Relaxed structures from a DFT study of Ag on In's site in free-standing monolayer InSe

They can include metastable forms and reference structures, such as a clean host or a free molecule. Learned potentials proposed many of the starting structures, and made any amorphous part.

A slab (AgIn71Se72, charge +2), relaxed in r2SCAN+rVV10:
144
Lattice="24.0428 0 0 -12.0214 20.8217 0 0 0 21" pbc="T T F"
Se 10.167 19.452 7.216
Se 7.945 16.021 7.323
Se 5.69 19.53 7.359
Se 3.884 16.092 7.536
Se 12.199 16.066 7.51
Se 5.961 12.626 7.643
Se 10.041 12.649 7.639
Se 7.992 9.195 7.742
Se 12.036 9.213 7.738
Se 1.94 12.634 7.721
Se 14.091 12.649 7.706
Se -0.062 16.168 7.707
Se 1.925 19.679 7.655
Se 11.988 2.325 7.781
Se 16.057 2.403 7.771
Se 9.997 5.765 7.795
Se 14.039 5.788 7.82
Se 3.957 9.168 7.798
Se 16.068 9.197 7.799
Se -5.979 12.678 7.766
Se -2.026 12.668 7.787
Se -7.982 16.189 7.773
Se -4.042 16.193 7.799
Se -2.072 19.67 7.782
In 7.954 20.471 7.819
Se 7.947 2.308 7.857
Se 5.96 5.734 7.864
Se 18.092 5.697 7.926
Se -0.037 9.145 7.882
Se -3.993 9.16 7.889
Se -6.12 19.685 7.902
Se 3.906 2.288 8.018
Se 1.93 5.653 8.044
Se -2.049 5.625 8.06
Se -10.132 19.677 8.144
Se -0.11 2.254 8.226
In 10.02 17.049 8.525
In 5.976 17.153 8.662
In 7.992 13.792 8.833
In 15.903 0.047 8.921
In 3.965 13.81 8.912
In 12.058 13.798 8.907
In 1.965 17.331 8.903
In 5.986 10.352 9.008
In 10.011 10.36 8.983
In 14.034 10.364 9.029
In -7.985 13.846 9.017
In -0.018 13.859 9.014
In -2.025 17.344 9.045
In -0.058 20.817 9.027
In 9.975 3.468 9.088
In 13.957 3.482 9.074
In 7.99 6.914 9.08
In 11.995 6.935 9.064
In 16.032 6.931 9.122
In -6.001 10.396 9.091
In -2.007 10.392 9.131
In 1.985 10.364 9.082
In -4.008 13.868 9.064
In 14.029 17.191 9.1
In -6.019 17.342 9.128
In 11.709 20.648 9.058
In -4.052 20.812 9.123
Se 19.98 1.827 9.194
In 5.981 3.458 9.198
In 3.99 6.909 9.167
In -0.027 6.914 9.278
In 20.022 6.921 9.27
In 4.018 0.018 9.356
In 17.725 3.58 9.402
In 2.034 3.424 9.466
In -1.819 3.595 9.676
In 10.099 17.223 11.29
Se 10.422 20.052 11.336
In 6.087 17.347 11.425
In 20.135 0.49 11.551
In 8.049 13.933 11.629
In 16.026 0.088 11.698
In 4.045 13.933 11.697
In 12.031 13.91 11.701
In 2.04 17.377 11.686
In 12.051 0.01 11.816
In 10.016 10.421 11.768
In 14.003 10.439 11.814
In 6.04 10.456 11.794
In -7.988 13.885 11.803
In 0.029 13.915 11.799
In -1.972 17.363 11.83
In 8.05 -0.001 11.91
In 10.006 3.483 11.875
In 13.998 3.49 11.872
In 4.046 7.006 11.949
In 8.015 6.956 11.869
In 12 6.964 11.851
In 16.01 6.997 11.918
In -6.017 10.457 11.874
In -1.983 10.468 11.915
In 2.045 10.472 11.867
In -3.99 13.9 11.85
In -9.963 17.35 11.871
In -5.988 17.356 11.917
In 6.011 3.48 11.989
In -4.017 7.027 12.055
In 0.022 7.032 12.071
In -7.979 20.807 12.132
In 17.945 3.616 12.177
In 1.999 3.495 12.266
In -1.857 3.666 12.45
Se 6.277 19.775 12.531
Ag 0.339 0.323 12.8
Se 8.111 16.37 12.765
Se 4.156 16.319 12.871
Se 11.894 16.28 12.925
Se 6.074 12.838 12.972
Se 10.005 12.79 12.959
Se 13.989 12.781 13.042
Se 0.095 16.242 13.046
Se 2.111 19.667 13.004
Se 12.023 2.303 13.124
Se 10.023 5.801 13.143
Se 14.005 5.798 13.141
Se 8.029 9.307 13.088
Se 12.002 9.294 13.094
Se 15.996 9.323 13.143
Se 4.064 9.361 13.15
Se -6.006 12.762 13.131
Se -1.958 12.801 13.133
Se 2.082 12.831 13.062
Se -7.995 16.141 13.142
Se -3.95 16.201 13.135
Se -1.923 19.663 13.126
Se 8.052 2.312 13.193
Se 15.959 2.253 13.199
Se 6.044 5.826 13.209
Se -4.019 9.376 13.217
Se 0.048 9.395 13.221
Se 20.024 2.37 13.309
Se 2.068 5.927 13.312
Se -9.868 19.49 13.323
Se -5.896 19.632 13.25
Se 4.081 2.321 13.377
Se 17.983 5.926 13.355
Se -2.021 6.051 13.47
Se 0.061 2.619 13.784

A slab (AgIn71Se72, charge +2), relaxed in r2SCAN+rVV10:
144
Lattice="24.0428 0 0 -12.0214 20.8217 0 0 0 21" pbc="T T F"
Se 9.924 19.618 7.54
Se 7.908 16.081 7.582
Se 5.858 19.636 7.575
Se 15.99 2.334 7.735
Se 20.031 2.442 7.712
Se 5.978 12.663 7.744
Se 10.014 12.682 7.739
Se 12.125 16.133 7.737
Se 3.931 16.155 7.68
Se 1.932 19.669 7.742
Se 11.973 2.31 7.818
Se -1.99 5.786 7.842
Se 14.002 5.785 7.797
Se 18.018 5.813 7.766
Se 3.986 9.19 7.847
Se 7.987 9.216 7.813
Se 12.009 9.238 7.796
Se -4.011 9.251 7.823
Se 16.016 9.251 7.796
Se -6.015 12.73 7.813
Se 1.984 12.69 7.82
Se 14.042 12.701 7.766
Se -0.045 16.202 7.806
Se -2.071 19.674 7.837
Se 7.947 2.302 7.908
Se 5.966 5.735 7.901
Se 9.98 5.767 7.856
Se 0.001 9.205 7.878
Se -2.02 12.722 7.871
Se -8.003 16.207 7.853
Se -4.048 16.223 7.856
Se 3.933 2.275 8.044
Se 1.965 5.679 7.961
Se -6.122 19.683 7.975
Se -0.05 2.198 8.232
Se -10.145 19.684 8.238
In 19.897 0.016 8.687
In 9.952 17.239 8.689
In 5.953 17.326 8.874
In 15.963 0.01 8.981
In 17.974 3.5 9.02
In 7.989 13.822 8.985
In 12.017 13.811 9.025
In 4.011 13.875 9.021
In 1.99 17.359 9.02
In 9.986 3.455 9.125
In 13.994 3.469 9.056
In 7.979 6.925 9.127
In 12.004 6.934 9.082
In 16.011 6.938 9.064
In 20.014 6.933 9.081
In -2.009 10.389 9.1
In 2.01 10.387 9.111
In 5.992 10.382 9.085
In 9.998 10.384 9.059
In 14.01 10.401 9.065
In 18.012 10.408 9.067
In -4.037 13.902 9.102
In 0.006 13.896 9.076
In 16.014 13.863 9.084
In -2.028 17.367 9.112
In -0.04 20.815 9.082
In 5.982 3.459 9.233
In 21.936 3.539 9.194
In -0.014 6.911 9.193
In 3.977 6.905 9.176
In 14.04 17.236 9.2
In -6.028 17.346 9.197
In 11.675 20.627 9.2
In -4.044 20.812 9.174
In 3.997 0.02 9.393
In 2.009 3.458 9.392
In 20.022 0.152 11.47
In 10.134 17.279 11.475
Se 10.622 20.019 11.613
In 6.04 17.375 11.658
In 16.079 0.019 11.771
In 14.023 3.466 11.843
In 18.003 3.495 11.81
In 10.01 10.409 11.846
In 12.029 13.837 11.815
In 4.059 13.923 11.807
In 8.055 13.917 11.774
In 2.056 17.376 11.806
In 10.017 3.462 11.915
In 8.001 6.949 11.915
In 12.018 6.942 11.872
In 16.021 6.932 11.851
In 20.012 6.961 11.866
In -2 10.408 11.891
In 2.037 10.429 11.899
In 14.011 10.41 11.853
In 18.016 10.41 11.855
In 6.038 10.456 11.872
In 16.038 13.847 11.868
In -4.015 13.899 11.891
In 0.039 13.914 11.866
In -1.977 17.368 11.898
In 0.046 20.817 11.869
In 6.003 3.472 12.025
In -2.033 3.579 11.972
In -0.003 6.951 11.979
In 4.022 6.979 11.96
In -9.932 17.276 11.981
In -5.987 17.335 11.983
In -3.957 20.812 11.958
In 1.999 3.528 12.172
In -7.967 20.797 12.175
Se 8.126 16.344 12.899
Se 6.195 19.694 12.9
Ag 0.544 0.319 12.98
Se 20.007 2.238 13.039
Se 11.939 16.21 13.027
Se 4.104 16.255 13.047
Se 12.049 2.305 13.145
Se 16.043 2.297 13.09
Se 14.026 5.773 13.126
Se 18.022 5.771 13.132
Se 16.016 9.249 13.119
Se -4.027 9.272 13.133
Se 12.012 9.263 13.13
Se -6.004 12.703 13.145
Se -1.977 12.745 13.103
Se 10.008 12.744 13.094
Se 14.011 12.723 13.137
Se 2.063 12.776 13.105
Se 6.067 12.807 13.099
Se 0.07 16.227 13.117
Se 2.102 19.675 13.095
Se 8.044 2.307 13.23
Se 6.019 5.816 13.24
Se 10.024 5.791 13.156
Se -2.067 5.883 13.242
Se 0.015 9.305 13.174
Se 4.048 9.322 13.185
Se 8.021 9.283 13.155
Se -7.954 16.089 13.241
Se -3.95 16.183 13.199
Se -1.924 19.663 13.192
Se 2.026 5.908 13.311
Se -5.889 19.624 13.301
Se 4.028 2.331 13.378
Se -0.101 2.655 13.46
Se -9.774 19.417 13.459

A slab (AgIn71Se72), relaxed in r2SCAN+rVV10:
144
Lattice="24.0428 0 0 -12.0214 20.8217 0 0 0 21" pbc="T T F"
Se 7.914 16.08 7.486
Se 5.861 19.635 7.484
Se 20.05 2.438 7.644
Se 12.137 16.145 7.645
Se 9.911 19.603 7.572
Se 16.002 2.332 7.715
Se 5.972 12.656 7.709
Se 10.021 12.692 7.716
Se 3.936 16.154 7.659
Se 1.925 19.665 7.709
Se 11.972 2.315 7.773
Se 9.984 5.765 7.8
Se 14.006 5.788 7.753
Se 18.025 5.814 7.75
Se -0.006 9.2 7.839
Se 3.973 9.186 7.814
Se 7.991 9.21 7.773
Se 12.015 9.236 7.754
Se -4.001 9.257 7.771
Se 16.027 9.254 7.756
Se -6.005 12.729 7.772
Se -2.021 12.714 7.788
Se 1.967 12.681 7.754
Se 14.048 12.703 7.752
Se -4.057 16.216 7.84
Se -0.056 16.184 7.755
Se -2.08 19.669 7.815
Se 7.943 2.303 7.88
Se 5.967 5.727 7.88
Se -1.984 5.761 7.857
Se -8.024 16.222 7.858
Se 3.917 2.261 8.035
Se 1.959 5.657 7.97
Se -6.142 19.689 7.971
Se -0.059 2.152 8.261
Se -10.188 19.693 8.262
In 19.866 0.027 8.684
In 9.956 17.191 8.685
In 5.99 17.34 8.812
In 7.981 13.854 8.929
In 3.967 20.806 8.928
In 11.978 -0.001 9.042
In 13.998 3.47 9.016
In 18.019 3.482 8.982
In 12.004 6.93 9.045
In 16.013 6.943 9.031
In 5.988 10.373 9.042
In 10.004 10.387 9.017
In 14.019 10.396 9.032
In 18.03 10.409 9.037
In -0.011 13.875 9.041
In 3.986 13.857 8.976
In 12.025 13.864 8.984
In 1.973 17.345 8.976
In 9.986 3.46 9.092
In 7.99 6.918 9.092
In 20.025 6.951 9.056
In -2.009 10.403 9.074
In 1.992 10.392 9.081
In -4.016 13.88 9.074
In 16.033 13.866 9.058
In -2.026 17.351 9.081
In 5.966 3.445 9.215
In 21.923 3.5 9.211
In -0.015 6.92 9.185
In 3.975 6.903 9.152
In 13.993 17.235 9.213
In -6.036 17.349 9.187
In -4.056 20.813 9.153
In 11.624 20.592 9.286
In 3.966 0.013 9.414
In 1.994 3.428 9.414
In 20.01 0.132 11.44
In 10.12 17.266 11.441
In 6.066 17.383 11.6
In 8.048 13.951 11.72
Se 10.55 19.974 11.673
In 4.085 20.816 11.719
In 12.073 0.003 11.825
In 14.031 3.469 11.8
In 18.056 3.472 11.775
In 12.022 6.941 11.83
In 16.026 6.938 11.814
In -4.014 6.977 11.839
In -6.008 10.412 11.821
In 10.02 10.417 11.801
In 14.021 10.41 11.815
In 6.039 10.455 11.826
In -7.985 13.857 11.841
In 0.023 13.894 11.826
In 4.033 13.905 11.758
In 12.034 13.902 11.776
In 2.038 17.362 11.758
In 10.026 3.471 11.877
In 8.019 6.948 11.877
In 4.031 6.993 11.934
In -1.998 10.425 11.859
In 2.022 10.438 11.865
In -3.992 13.879 11.86
In -1.97 17.353 11.866
In -3.95 20.816 11.935
In -1.992 3.517 11.99
In 6.003 3.466 12.004
In 0.005 6.963 11.971
In -9.971 17.338 11.992
In -5.989 17.344 11.973
In 1.999 3.515 12.191
In -7.977 20.795 12.191
Se 8.111 16.34 12.895
Se 6.184 19.676 12.895
Ag 0.557 0.322 12.977
Se 16.055 2.288 13.022
Se 6.066 12.81 13.036
Se 10.009 12.76 13.024
Se 4.106 16.252 12.967
Se 2.105 19.67 13.036
Se 20.01 2.21 13.052
Se 12.058 2.31 13.11
Se 10.037 5.795 13.136
Se 14.031 5.774 13.092
Se 18.029 5.766 13.079
Se -4.019 9.281 13.123
Se 4.051 9.341 13.15
Se 8.029 9.288 13.11
Se 12.016 9.264 13.092
Se 16.025 9.252 13.09
Se -5.993 12.7 13.124
Se -1.971 12.743 13.122
Se 14.008 12.731 13.08
Se 2.053 12.778 13.093
Se 0.072 16.21 13.093
Se 11.918 16.225 13.054
Se 8.062 2.316 13.205
Se 6.036 5.824 13.204
Se -2.065 5.872 13.202
Se 0.011 9.32 13.165
Se -7.968 16.097 13.204
Se -3.945 16.171 13.166
Se -1.906 19.66 13.151
Se 2.049 5.929 13.285
Se -5.863 19.632 13.287
Se 4.054 2.341 13.389
Se -0.067 2.675 13.516
Se -9.738 19.427 13.516

A slab (AgIn71Se72), relaxed in r2SCAN+rVV10:
144
Lattice="24.0428 0 0 -12.0214 20.8217 0 0 0 21" pbc="T T F"
Se 4.014 2.318 7.796
Se 8.015 2.311 7.808
Se 12.023 2.315 7.789
Se 16.031 2.311 7.81
Se 20.031 2.319 7.797
Se -1.997 5.79 7.797
Se 2 5.79 7.796
Se 6.009 5.786 7.807
Se 10.019 5.785 7.789
Se 14.027 5.784 7.79
Se 18.037 5.786 7.808
Se 0.002 9.244 7.818
Se -4.004 9.259 7.792
Se 4.007 9.259 7.793
Se 8.016 9.255 7.788
Se 12.023 9.256 7.789
Se 16.029 9.255 7.788
Se -6.005 12.724 7.792
Se -2.001 12.726 7.796
Se 2.004 12.726 7.797
Se 6.007 12.724 7.794
Se 10.016 12.728 7.81
Se 14.029 12.727 7.809
Se -8.005 16.196 7.797
Se -4.015 16.201 7.819
Se 0.002 16.194 7.798
Se 4.018 16.201 7.822
Se 8.006 16.194 7.798
Se 12.024 16.187 7.797
Se -6.006 19.659 7.796
Se -1.999 19.663 7.793
Se 2.001 19.662 7.794
Se 6.006 19.658 7.797
Se 0.001 2.298 8.12
Se -10.029 19.672 8.119
Se 10.026 19.67 8.119
In 12.022 0.004 9.068
In 6.018 3.475 9.086
In 10.024 3.474 9.069
In 14.021 3.474 9.07
In 18.028 3.475 9.088
In 0.002 6.932 9.102
In 8.02 6.945 9.069
In 12.023 6.942 9.065
In 16.025 6.945 9.069
In -4.003 6.953 9.077
In 4.005 6.953 9.077
In -6.012 10.41 9.066
In -2.005 10.415 9.076
In 2.008 10.415 9.077
In 6.014 10.41 9.067
In 10.019 10.406 9.07
In 14.027 10.406 9.07
In -8.001 13.878 9.078
In -4.004 13.878 9.077
In 0.001 13.882 9.075
In 4.007 13.877 9.079
In 8.003 13.877 9.08
In 12.023 13.875 9.089
In -6.018 17.358 9.103
In -1.998 17.353 9.078
In 2 17.353 9.079
In 6.02 17.357 9.105
In -3.997 20.814 9.077
In 3.998 20.814 9.08
In 4.123 0.061 9.161
In 19.92 0.061 9.161
In 2.113 3.54 9.163
In 21.933 3.54 9.164
In 10.012 17.22 9.161
In 14.033 17.223 9.163
In 12.019 20.818 9.326
In 4.101 0.025 11.927
In 12.023 0.005 11.852
In 19.943 0.027 11.926
In 2.07 3.538 11.928
In 6.013 3.472 11.876
In 10.026 3.475 11.853
In 14.021 3.475 11.854
In 18.035 3.472 11.878
In 21.978 3.537 11.929
In 0.002 6.94 11.893
In 8.023 6.945 11.852
In 12.023 6.942 11.851
In 16.023 6.945 11.853
In -4.008 6.964 11.865
In 4.011 6.964 11.865
In -2.006 10.419 11.86
In 2.009 10.419 11.861
In 6.016 10.41 11.851
In 10.02 10.405 11.854
In 14.026 10.405 11.853
In 18.03 10.41 11.85
In -7.994 13.869 11.866
In -4.002 13.875 11.861
In 0.002 13.882 11.86
In 4.005 13.875 11.863
In 7.997 13.87 11.868
In 12.023 13.883 11.879
In 9.995 17.259 11.926
In 14.052 17.264 11.928
In -6.011 17.354 11.894
In -1.994 17.353 11.862
In 1.997 17.353 11.863
In 6.015 17.354 11.896
In -3.985 20.813 11.865
In 3.989 20.813 11.868
Ag 0.007 0.007 12.079
Se 0.003 2.394 12.98
Se -9.948 19.629 12.974
Se 9.955 19.63 12.962
Se 8.03 2.314 13.128
Se 12.023 2.316 13.131
Se 16.017 2.314 13.13
Se 6.019 5.798 13.128
Se 10.023 5.787 13.13
Se 14.024 5.787 13.13
Se 18.027 5.798 13.129
Se -4.014 9.274 13.138
Se 0.001 9.272 13.133
Se 4.017 9.274 13.138
Se 8.017 9.255 13.131
Se 12.023 9.251 13.13
Se 16.029 9.255 13.13
Se -5.997 12.709 13.138
Se -1.998 12.728 13.139
Se 2.001 12.728 13.14
Se 6.001 12.709 13.14
Se 10.012 12.714 13.13
Se 14.035 12.714 13.129
Se -3.992 16.188 13.133
Se 0.001 16.191 13.14
Se 3.995 16.188 13.135
Se -1.982 19.664 13.139
Se 1.985 19.664 13.141
Se 4.041 2.333 13.21
Se 20.007 2.333 13.212
Se -2.024 5.852 13.192
Se 2.028 5.853 13.192
Se -7.966 16.143 13.193
Se 7.97 16.144 13.196
Se 12.023 16.161 13.212
Se -5.939 19.652 13.193
Se 5.944 19.652 13.196

A slab (AgIn71Se72, net moment 2 μB), relaxed in r2SCAN+rVV10:
144
Lattice="24.0428 0 0 -12.0214 20.8217 0 0 0 21" pbc="T T F"
Se 4.021 2.314 7.828
Se 8.019 2.318 7.816
Se 12.023 2.316 7.807
Se 16.027 2.314 7.818
Se 20.026 2.304 7.84
Se 2.009 5.773 7.846
Se 6.018 5.785 7.817
Se 10.021 5.79 7.81
Se 14.023 5.788 7.81
Se 18.026 5.782 7.817
Se -0.001 9.248 7.816
Se -4.008 9.252 7.811
Se 4.007 9.253 7.811
Se 8.017 9.259 7.814
Se 12.021 9.261 7.815
Se 16.026 9.258 7.816
Se -6.009 12.723 7.812
Se -2.004 12.72 7.814
Se 2.002 12.72 7.814
Se 6.007 12.723 7.814
Se 10.018 12.733 7.822
Se 14.02 12.731 7.821
Se -4.007 16.192 7.818
Se -0.001 16.19 7.814
Se 4.006 16.193 7.823
Se 8.007 16.199 7.845
Se -6.003 19.668 7.827
Se -2 19.662 7.807
Se 1.999 19.661 7.808
Se 6.001 19.661 7.822
Se 0.004 2.286 7.948
Se -2.007 5.771 7.855
Se -8.014 16.201 7.861
Se 12.014 16.211 7.882
Se -10.018 19.685 7.939
Se 10.011 19.675 7.928
In 4.05 0.019 9.142
In 8.03 0.004 9.091
In 12.022 0.002 9.082
In 16.018 -0.002 9.092
In 19.99 0.002 9.15
In 2.041 3.468 9.135
In 6.023 3.476 9.102
In 10.025 3.477 9.087
In 14.022 3.474 9.087
In 18.022 3.472 9.104
In 22.009 3.462 9.135
In 0.004 6.943 9.101
In 4.022 6.947 9.095
In 8.022 6.946 9.089
In 12.022 6.946 9.088
In 16.024 6.943 9.09
In 20.019 6.946 9.096
In -6.011 10.41 9.089
In -2.006 10.407 9.089
In 2.005 10.408 9.09
In 6.01 10.411 9.089
In 10.018 10.417 9.093
In 14.023 10.415 9.093
In -4.006 13.878 9.091
In -0.001 13.878 9.09
In 4.004 13.878 9.093
In 8.007 13.876 9.1
In 12.019 13.874 9.114
In 16.032 13.867 9.099
In -5.993 17.359 9.109
In -2 17.352 9.089
In 2 17.352 9.091
In 5.997 17.357 9.114
In -10.013 17.344 9.15
In 9.992 17.341 9.16
In 12.01 20.801 9.273
In 4.057 0.006 11.923
In 8.043 0.004 11.875
In 12.021 0.003 11.866
In 2.02 3.445 11.923
In 22.039 3.429 11.927
In 6.022 3.476 11.888
In 10.026 3.479 11.871
In 14.022 3.476 11.871
In 18.027 3.47 11.888
In 0.005 6.942 11.887
In 4.021 6.944 11.878
In 8.023 6.948 11.874
In 12.023 6.948 11.873
In 16.024 6.944 11.875
In 20.022 6.941 11.878
In -6.01 10.408 11.875
In -2.006 10.406 11.874
In 2.005 10.407 11.875
In 6.009 10.408 11.874
In 10.019 10.42 11.878
In 14.023 10.418 11.878
In -8.009 13.869 11.881
In -4.004 13.875 11.876
In -0.001 13.876 11.874
In 4.001 13.874 11.878
In 8.003 13.875 11.883
In 12.019 13.893 11.897
In -10.013 17.403 11.944
In -5.986 17.36 11.895
In -1.998 17.351 11.875
In 1.996 17.35 11.876
In 5.99 17.356 11.902
In 9.987 17.394 11.945
In 3.982 20.819 11.877
In 7.968 20.803 11.928
Ag 11.981 20.682 11.997
Se 0.013 2.27 13.084
Se 12.023 2.315 13.146
Se -2.01 5.787 13.14
Se 14.022 5.789 13.15
Se 16.027 9.258 13.15
Se -7.989 16.179 13.146
Se -9.943 19.69 13.147
Se 4.043 2.326 13.193
Se 8.032 2.319 13.151
Se 16.015 2.315 13.151
Se 20.009 2.315 13.185
Se 2.015 5.794 13.15
Se 6.024 5.794 13.156
Se 10.024 5.79 13.15
Se 18.022 5.79 13.157
Se -4.007 9.254 13.155
Se -0.001 9.256 13.154
Se 4.007 9.255 13.155
Se 8.016 9.26 13.15
Se 12.021 9.259 13.152
Se -6.003 12.716 13.156
Se -2.002 12.716 13.151
Se 1.998 12.716 13.152
Se 5.999 12.713 13.156
Se 10.013 12.728 13.16
Se 14.027 12.727 13.161
Se -3.99 16.182 13.157
Se -0.003 16.186 13.151
Se 3.985 16.181 13.158
Se 7.977 16.168 13.169
Se 12.016 16.205 13.165
Se -5.947 19.663 13.177
Se -1.987 19.662 13.153
Se 1.982 19.662 13.153
Se 5.94 19.658 13.187
Se 9.914 19.658 13.19

A slab (AgIn71Se72, charge +1, net moment 1 μB), relaxed in r2SCAN+rVV10:
144
Lattice="24.0428 0 0 -12.0214 20.8217 0 0 0 21" pbc="T T F"
Se 7.921 16.084 7.547
Se 9.931 19.607 7.542
Se 5.87 19.635 7.56
Se 15.997 2.336 7.731
Se 20.044 2.436 7.71
Se 5.981 12.665 7.74
Se 10.022 12.685 7.73
Se 12.133 16.133 7.682
Se 3.941 16.155 7.681
Se 1.938 19.668 7.738
Se 11.977 2.316 7.799
Se -1.982 5.789 7.848
Se 9.989 5.767 7.822
Se 14.008 5.789 7.778
Se 18.028 5.818 7.763
Se 0.003 9.216 7.846
Se 3.983 9.197 7.835
Se 7.995 9.213 7.799
Se 12.017 9.235 7.777
Se -3.995 9.262 7.789
Se 16.031 9.254 7.777
Se -5.996 12.728 7.788
Se -2.009 12.72 7.806
Se 1.98 12.69 7.779
Se 14.053 12.7 7.763
Se -7.998 16.208 7.842
Se -4.038 16.215 7.845
Se -0.039 16.19 7.779
Se -2.065 19.672 7.834
Se 7.956 2.306 7.89
Se 5.976 5.736 7.891
Se 3.94 2.275 8.019
Se 1.97 5.683 7.962
Se -6.114 19.685 7.957
Se -0.042 2.195 8.219
Se -10.141 19.685 8.215
In 19.906 0.009 8.688
In 9.968 17.217 8.686
In 5.975 17.322 8.861
In 15.975 0.006 8.969
In 13.995 3.476 9.044
In 17.986 3.504 9.011
In 10.008 10.382 9.044
In 7.994 13.835 8.967
In 12.028 13.831 9.005
In 3.994 13.862 9.007
In 1.983 17.348 9.007
In 11.986 0.003 9.07
In 9.992 3.465 9.115
In 7.997 6.921 9.115
In 12.005 6.931 9.07
In 16.013 6.946 9.051
In -4.02 6.961 9.069
In -6.009 10.411 9.054
In -2.001 10.411 9.089
In 2.001 10.4 9.099
In 5.997 10.378 9.07
In 14.021 10.393 9.051
In -8.002 13.859 9.066
In -4.006 13.882 9.088
In -0.001 13.88 9.064
In -2.014 17.353 9.098
In 5.987 3.456 9.221
In 21.951 3.538 9.191
In -0.005 6.94 9.183
In 3.989 6.913 9.164
In 14.031 17.232 9.177
In -6.017 17.346 9.179
In 11.684 20.624 9.192
In -4.041 20.818 9.162
In 4.001 0.021 9.376
In 2.021 3.453 9.381
In 20.03 0.148 11.469
In 10.146 17.262 11.461
In 6.059 17.374 11.645
Se 10.628 20.017 11.607
In 16.089 0.016 11.758
In 14.023 3.475 11.83
In 18.015 3.5 11.8
In 16.022 6.943 11.837
In -6.006 10.415 11.839
In 10.021 10.408 11.829
In 14.022 10.404 11.836
In 0.031 13.899 11.849
In 4.041 13.911 11.791
In 8.06 13.933 11.756
In 12.037 13.859 11.795
In 2.047 17.365 11.791
In 8.067 -0.002 11.946
In 12.071 0.006 11.855
In 10.023 3.472 11.901
In 8.019 6.945 11.901
In 12.019 6.94 11.856
In -4.022 6.991 11.853
In 4.034 6.99 11.947
In -1.992 10.432 11.875
In 2.028 10.444 11.884
In 6.043 10.453 11.855
In -7.979 13.845 11.851
In -3.985 13.881 11.874
In -1.964 17.356 11.883
In 6.008 3.469 12.011
In -2.018 3.581 11.967
In 0.007 6.982 11.969
In -9.939 17.276 11.952
In -5.975 17.337 11.965
In 2.012 3.529 12.158
In -7.962 20.8 12.152
Se 8.137 16.348 12.905
Se 6.201 19.692 12.898
Ag 0.542 0.318 12.974
Se 20.017 2.239 13.032
Se 11.946 16.215 13.04
Se 4.11 16.254 13.017
Se 12.053 2.312 13.139
Se 16.048 2.3 13.071
Se 14.032 5.779 13.118
Se 18.032 5.781 13.11
Se -4.013 9.287 13.14
Se 8.03 9.283 13.139
Se 12.02 9.263 13.119
Se 16.03 9.256 13.11
Se -5.987 12.705 13.138
Se -1.967 12.747 13.139
Se 14.02 12.728 13.104
Se 2.059 12.78 13.117
Se 6.071 12.81 13.071
Se 10.017 12.75 13.067
Se 0.075 16.215 13.116
Se 2.105 19.673 13.073
Se 8.052 2.313 13.224
Se 6.03 5.817 13.225
Se 10.034 5.793 13.163
Se -2.06 5.893 13.217
Se 0.016 9.322 13.182
Se 4.048 9.332 13.17
Se -7.954 16.096 13.212
Se -3.944 16.176 13.179
Se -1.919 19.661 13.169
Se 2.035 5.914 13.289
Se -5.888 19.627 13.286
Se 4.035 2.329 13.373
Se -9.772 19.414 13.441
Se -0.087 2.659 13.458
